Relaxed surfaces of Sc5GeS4 (I4/m)

Miller indices refer to the conventional cell with roughly a = 8.4 Å, c = 5.3 Å. A slab's termination, or an adsorbate's site, needn't be the most stable one. Unless it was free, the lattice is the bulk crystal's, which may come from another functional.

A (001) slab (3 Ge, 12 S and 15 Sc atoms), relaxed in RPBE:
30
Lattice="8.4486 0 0 0 8.4486 0 0 0 20.2301" pbc="T T F"
Ge 4.224 4.224 7.189
S 5.919 0.826 7.347
S 0.826 2.53 7.347
S 7.623 5.919 7.347
S 2.53 7.623 7.347
Sc 0 0 7.569
Sc 3.383 1.708 7.623
Sc 6.741 3.383 7.623
Sc 1.708 5.066 7.623
Sc 5.066 6.741 7.623
Ge 0 0 10.115
Sc 5.896 0.866 10.115
S 3.383 1.684 10.115
Sc 0.866 2.552 10.115
S 6.765 3.383 10.115
Sc 4.224 4.224 10.115
S 1.684 5.066 10.115
Sc 7.583 5.896 10.115
S 5.066 6.765 10.115
Sc 2.552 7.583 10.115
Sc 3.383 1.708 12.607
Sc 6.741 3.383 12.607
Sc 1.708 5.066 12.607
Sc 5.066 6.741 12.607
Sc 0 0 12.661
S 5.919 0.826 12.884
S 0.826 2.53 12.884
S 7.623 5.919 12.884
S 2.53 7.623 12.884
Ge 4.224 4.224 13.041

A (001) slab with N added as an adsorbate (3 Ge, 1 N, 12 S and 15 Sc atoms), relaxed in RPBE with the first 20 atoms held:
31
Lattice="8.4486 0 0 0 8.4486 0 0 0 20.2301" pbc="T T F"
Ge 4.224 4.224 5.939
S 5.919 0.826 6.097
S 0.826 2.53 6.097
S 7.623 5.919 6.097
S 2.53 7.623 6.097
Sc 0 0 6.319
Sc 3.383 1.708 6.373
Sc 6.741 3.383 6.373
Sc 1.708 5.066 6.373
Sc 5.066 6.741 6.373
Ge 0 0 8.865
Sc 5.896 0.866 8.865
S 3.383 1.684 8.865
Sc 0.866 2.552 8.865
S 6.765 3.383 8.865
Sc 4.224 4.224 8.865
S 1.684 5.066 8.865
Sc 7.583 5.896 8.865
S 5.066 6.765 8.865
Sc 2.552 7.583 8.865
Sc 6.839 3.37 11.331
Sc 5.103 6.907 11.342
Sc 0.009 8.385 11.403
S 0.697 2.404 11.503
Sc 1.845 4.929 11.542
S 5.923 0.884 11.642
Sc 3.329 1.938 11.562
S 7.681 5.904 11.602
S 2.562 7.654 11.62
Ge 4.491 4.398 11.887
N 2.921 3.609 12.621

A (310) slab with N added as an adsorbate (3 Ge, 1 N, 12 S and 15 Sc atoms), relaxed in RPBE with the first 20 atoms held:
31
Lattice="5.3301 0 0 2.665 13.3584 0 0 0 20.2654" pbc="T T F"
Ge 2.665 10.699 5.902
S 5.33 2.668 6.112
S 2.665 5.313 6.055
S 5.33 7.973 6.112
S 2.665 0.064 6.223
Sc 5.33 5.344 6.326
Sc 5.33 10.706 6.332
Sc 2.665 8.033 6.352
Sc 2.665 13.338 6.405
Sc 2.665 2.673 6.471
S 2.665 8.034 8.836
Sc 2.665 10.684 8.817
Sc 2.665 0.002 8.949
S 2.665 2.653 8.93
Sc 5.33 2.662 8.906
Sc 2.665 5.343 8.883
Ge 5.33 5.343 8.883
Sc 5.33 8.024 8.86
S 5.33 10.69 8.856
S 2.665 13.355 8.91
Sc 2.624 7.981 11.285
Sc 2.673 2.815 11.396
Sc 5.325 5.368 11.438
S 2.518 10.506 11.429
S 5.374 2.758 11.638
S 5.287 8.028 11.628
Sc 5.2 10.851 11.565
Sc 3 13.241 11.61
S 2.655 5.409 11.73
Ge 2.992 0.212 11.948
N 4.43 12.301 12.683

A (310) slab (3 Ge, 12 S and 15 Sc atoms), relaxed in RPBE with the first 20 atoms held:
30
Lattice="5.3301 0 0 2.665 13.3584 0 0 0 20.2654" pbc="T T F"
Ge 2.665 10.699 5.902
S 5.33 2.668 6.112
S 2.665 5.313 6.055
S 5.33 7.973 6.112
S 2.665 0.064 6.223
Sc 5.33 5.344 6.326
Sc 5.33 10.706 6.332
Sc 2.665 8.033 6.352
Sc 2.665 13.338 6.405
Sc 2.665 2.673 6.471
S 2.665 8.034 8.836
Sc 2.665 10.684 8.817
Sc 2.665 0.002 8.949
S 2.665 2.653 8.93
Sc 5.33 2.662 8.906
Sc 2.665 5.343 8.883
Ge 5.33 5.343 8.883
Sc 5.33 8.024 8.86
S 5.33 10.69 8.856
S 2.665 13.355 8.91
Sc 2.668 8.015 11.292
Sc 2.663 2.65 11.412
Sc 5.335 5.339 11.435
Sc 5.327 10.706 11.36
Sc 2.66 13.331 11.436
S 2.661 10.621 11.545
S 5.327 2.709 11.658
S 2.668 5.373 11.711
S 5.332 8.019 11.654
Ge 5.325 13.346 11.873
